Relaxed crystal structures

HfGeF6 (Fm-3m), relaxed in r2SCAN0:
{"group": "Fm-3m", "cell": {"a": 8.463}, "sites": [["Hf", "4a", 0, 0, 0], ["Ge", "4b", 0.5, 0.5, 0.5], ["F", "24e", 0.2359, 0, 0]]}

SrSiF6 (Fm-3m), relaxed in r2SCAN0:
{"group": "Fm-3m", "cell": {"a": 8.159}, "sites": [["Si", "4a", 0, 0, 0], ["Sr", "4b", 0.5, 0.5, 0.5], ["F", "24e", 0.2058, 0, 0]]}

LaAlF6 (Fm-3m), relaxed in r2SCAN0:
{"group": "Fm-3m", "cell": {"a": 8.244}, "sites": [["Al", "4a", 0, 0, 0], ["La", "4b", 0.5, 0.5, 0.5], ["F", "24e", 0.2177, 0, 0]]}

YGaF6 (Fm-3m), relaxed in r2SCAN0:
{"group": "Fm-3m", "cell": {"a": 8.071}, "sites": [["Ga", "4a", 0, 0, 0], ["Y", "4b", 0.5, 0.5, 0.5], ["F", "24e", 0.232, 0, 0]]}

CaGeF6 (Fm-3m), relaxed in r2SCAN0:
{"group": "Fm-3m", "cell": {"a": 8.041}, "sites": [["Ge", "4a", 0, 0, 0], ["Ca", "4b", 0.5, 0.5, 0.5], ["F", "24e", 0.2214, 0, 0]]}

BeThF6 (Fm-3m), relaxed in r2SCAN0:
{"group": "Fm-3m", "cell": {"a": 7.938}, "sites": [["Be", "4a", 0, 0, 0], ["Th", "4b", 0.5, 0.5, 0.5], ["F", "24e", 0.2196, 0, 0]]}
